Relaxed surfaces of LiMo6Se8 (R-3)

Miller indices refer to the conventional cell with roughly a = 9.7 Å, c = 11.5 Å. A slab's termination, or an adsorbate's site, needn't be the most stable one. Unless it was free, the lattice is the bulk crystal's, which may come from another functional.

A (10-11) slab (4 Li, 24 Mo and 32 Se atoms), relaxed in r2SCAN with the first 22 atoms held:
60
Lattice="6.7978 0 0 0.4531 13.588 0 0 0 28.16" pbc="T T F"
Se 1.672 1 11.506
Se 1.898 7.794 11.506
Se 0.829 4.392 12.298
Se 1.055 11.186 12.298
Mo 2.979 3.019 12.47
Mo 3.206 9.813 12.47
Se 5.149 1.704 12.558
Se 5.376 8.498 12.558
Se 4.19 5.216 13.226
Se 4.417 12.01 13.226
Li 6.571 0.234 14.08
Li 6.798 7.028 14.08
Se 2.381 2.047 14.934
Se 2.607 8.841 14.934
Se 1.422 5.558 15.602
Se 1.648 12.352 15.602
Mo 3.592 4.244 15.69
Mo 3.819 11.038 15.69
Se 5.742 2.871 15.862
Se 5.969 9.665 15.862
Se 4.899 6.262 16.653
Se 5.126 13.056 16.653
Se 2.655 1.904 8.101
Se 2.92 8.661 8.104
Se 1.99 12.038 8.649
Se 1.71 5.377 8.766
Mo 3.798 4.019 8.932
Mo 4.096 10.732 8.921
Se 5.98 2.718 9.009
Se 6.238 9.409 9.088
Li 0.339 0.507 9.312
Se 5.107 6.03 9.788
Se 5.326 12.813 9.774
Mo 1.645 3.182 10.113
Mo 1.886 9.914 10.105
Mo 3.907 1.741 10.331
Mo 4.128 8.484 10.352
Mo 2.889 5.324 11.022
Mo 3.112 12.07 10.999
Mo 5.167 3.898 11.236
Mo 5.403 10.666 11.24
Mo 1.404 3.365 16.924
Mo 1.622 10.185 16.92
Mo 3.682 1.939 17.138
Mo 3.912 8.78 17.161
Mo 2.665 5.522 17.829
Mo 2.896 12.366 17.808
Mo 4.927 4.08 18.047
Mo 5.138 10.937 18.055
Se 1.464 1.232 18.372
Se 1.699 8.037 18.386
Li 6.232 6.755 18.848
Se 0.786 11.442 19.072
Mo 2.774 3.244 19.228
Se 0.591 4.545 19.151
Mo 2.929 10.119 19.239
Se 4.861 1.886 19.394
Se 5.034 8.813 19.511
Se 3.916 5.358 20.059
Se 4.104 12.189 20.056

A (10-11) slab (2 Li, 12 Mo and 16 Se atoms), relaxed in r2SCAN with the first 11 atoms held:
30
Lattice="6.7978 0 0 -0.2266 6.794 0 0 0 27.3056" pbc="T T F"
Mo 2.753 5.046 11.241
Se 5.742 1.638 11.506
Se 2.381 0.682 12.298
Mo 3.681 2.877 12.47
Se 4.923 5.09 12.558
Se 1.445 4.014 13.226
Li 6.345 6.56 14.08
Se 4.673 2.311 14.934
Se 1.195 1.236 15.602
Mo 2.437 3.449 15.69
Se 3.737 5.643 15.862
Se 4.819 2.612 8.081
Se 1.474 1.586 8.639
Mo 2.699 3.72 8.917
Se 3.915 5.916 9.018
Li 6.304 0.31 9.352
Se 0.61 4.902 9.769
Mo 3.592 1.562 10.1
Mo 4.935 3.854 10.33
Mo 1.413 2.716 10.997
Se 0.368 4.674 16.655
Mo 3.367 1.278 16.921
Mo 4.711 3.617 17.141
Mo 1.142 2.491 17.81
Mo 2.519 4.79 18.043
Se 5.508 1.42 18.359
Se 2.179 0.42 19.08
Mo 3.426 2.646 19.231
Se 4.72 4.779 19.4
Se 1.285 3.699 20.041

A (21-31) slab (4 Li, 24 Mo and 32 Se atoms, net moment 0.5 μB), relaxed in r2SCAN with the first 29 atoms held:
60
Lattice="6.7978 0 0 -0.6797 14.9809 0 0 0 29.0484" pbc="T T F"
Se 0.376 8.423 11.508
Mo 3.228 13.837 11.679
Se 1.672 0.212 11.837
Se 1.195 4.869 12.135
Mo 4.725 7.683 12.423
Se 1.928 11.803 12.52
Mo 2.526 9.158 12.68
Mo 3.366 5.504 13.289
Se 3.964 2.86 13.449
Mo 1.166 6.979 13.546
Se 4.696 9.794 13.834
Se 4.22 14.45 14.132
Mo 2.663 0.825 14.29
Se 5.516 6.24 14.461
Li 6.118 11.794 14.524
Se 0.602 2.367 14.587
Mo 3.455 7.781 14.758
Se 1.219 9.137 14.916
Se 0.742 13.793 15.214
Mo 4.952 1.627 15.502
Se 2.154 5.747 15.6
Mo 2.753 3.102 15.759
Mo 2.912 14.429 16.369
Se 3.511 11.784 16.528
Mo 1.393 0.923 16.626
Se 4.923 3.737 16.913
Se 4.446 8.394 17.211
Mo 2.21 9.75 17.37
Se 5.742 0.183 17.54
Se 4.146 0.162 7.386
Se 4.422 11.624 7.937
Mo 2.324 13.027 8.121
Se 0.171 14.452 8.359
Se 1.069 10.983 8.825
Mo 4.515 13.775 9.351
Mo 2.968 0.208 9.631
Li 5.85 10.171 10.002
Mo 3.169 11.584 10.192
Se 3.684 8.9 10.323
Mo 0.982 13.029 10.433
Se 5.098 0.945 10.757
Se 4.576 5.554 10.979
Mo 2.437 6.898 11.269
Se 5.329 12.336 11.409
Li 5.839 3.354 11.752
Li 0.281 5.248 17.307
Se 0.136 11.281 17.663
Mo 3.685 1.695 17.783
Se 1.55 3.054 18.068
Se 1.048 7.662 18.345
Mo 4.483 10.578 18.575
Se 1.723 14.673 18.691
Mo 2.29 12.035 18.829
Mo 3.171 8.44 19.44
Mo 0.925 9.857 19.683
Se 4.483 12.621 20.078
Se 5.293 9.182 20.68
Mo 3.151 10.663 20.898
Se 1.031 11.973 21.094
Se 2.017 8.54 21.687

A (11-20) slab (3 Li, 18 Mo and 24 Se atoms, net moment 0.9 μB), relaxed in r2SCAN with the first 23 atoms held:
45
Lattice="6.7978 0 0 -0.4531 9.4411 0 0 0 30.3304" pbc="T T F"
Se 1.672 2.337 11.516
Mo 3.908 1.003 11.809
Se 5.516 8.891 12.031
Se 3.964 5.366 12.176
Se 2.154 8.796 13.268
Se 0.602 5.271 13.413
Mo 2.663 3.717 13.635
Se 4.899 2.383 13.928
Mo 2.753 6.348 14.281
Mo 4.952 4.87 14.519
Li 0 0 15.165
Se 1.422 2.116 15.165
Se 4.923 7.325 15.165
Mo 1.393 4.571 15.811
Mo 3.592 3.093 16.049
Se 1.445 7.058 16.402
Mo 3.681 5.724 16.695
Se 5.742 4.17 16.917
Se 4.19 0.645 17.062
Se 2.381 4.076 18.154
Se 0.829 0.55 18.3
Mo 2.437 8.438 18.522
Se 4.673 7.104 18.814
Se 4.1 0.74 7.322
Se 0.815 0.472 8.488
Mo 2.48 8.463 8.747
Se 4.593 7.094 8.972
Mo 2.944 1.57 9.423
Mo 5.164 0.145 9.633
Se 5.076 2.65 10.221
Se 1.21 6.812 10.159
Li 5.897 5.257 10.46
Mo 1.18 9.269 10.927
Mo 3.376 7.806 11.161
Mo 2.969 1.636 19.169
Mo 5.165 0.173 19.403
Li 0.448 4.184 19.871
Se 1.269 6.792 20.109
Se 5.134 2.629 20.172
Mo 1.181 9.296 20.697
Mo 3.401 7.871 20.907
Se 1.752 2.347 21.359
Mo 3.865 0.978 21.583
Se 5.53 8.969 21.843
Se 2.245 8.701 23.008

A (2-1-13) slab (4 Li, 24 Mo and 32 Se atoms, net moment 0.1 μB), relaxed in r2SCAN with the first 27 atoms held:
60
Lattice="6.7978 0 0 -0.2266 15.4 0 0 0 28.7749" pbc="T T F"
Mo 3.139 3.001 11.611
Se 4.47 14.441 12.374
Se 0.992 13.182 12.498
Se 3.511 7.384 12.587
Mo 4.499 5.002 12.834
Se 5.289 2.505 12.903
Mo 0.94 3.68 12.945
Se 0.149 6.177 12.876
Se 1.928 1.298 13.192
Se 4.22 10.9 13.281
Se 0.742 9.64 13.406
Mo 2.299 5.681 14.168
Mo 3.228 3.192 14.314
Li 5.892 15.09 14.387
Mo 1.984 11.588 14.461
Mo 2.912 9.099 14.607
Se 4.47 5.139 15.369
Se 0.992 3.88 15.494
Se 3.284 13.482 15.583
Mo 4.272 11.1 15.83
Se 5.063 8.603 15.898
Mo 0.713 9.778 15.941
Se -0.077 12.275 15.872
Se 1.701 7.396 16.188
Se 4.22 1.598 16.277
Se 0.742 0.338 16.401
Mo 2.073 11.779 17.163
Se 4.323 14.154 7.23
Se 0.981 12.933 7.331
Mo 2.202 14.795 8.474
Mo 3.104 12.386 8.599
Se 3.648 1.327 9.53
Se 0.353 0.098 9.782
Se 5.28 11.823 9.771
Mo 4.46 14.322 9.798
Mo 0.951 12.992 9.909
Se 1.986 10.624 10.08
Li 5.809 2.283 10.339
Se 1.016 3.691 10.333
Se 4.363 4.841 10.272
Mo 2.273 14.993 11.158
Mo 3.214 12.5 11.299
Mo 2.237 5.494 11.53
Li 6.407 11.054 11.801
Li 5.559 3.753 17.024
Mo 2.991 9.315 17.269
Mo 1.99 2.268 17.495
Mo 2.692 15.155 17.607
Se 4.276 11.167 18.366
Se 0.85 9.923 18.476
Se 3.23 4.127 18.735
Mo 4.255 1.743 18.871
Mo 0.721 0.429 18.966
Se 6.725 2.936 19.017
Se 4.844 14.648 18.96
Se 1.499 13.438 19.182
Mo 2.096 2.349 20.185
Mo 2.759 15.327 20.279
Se 4.226 1.784 21.437
Se 0.869 0.578 21.535
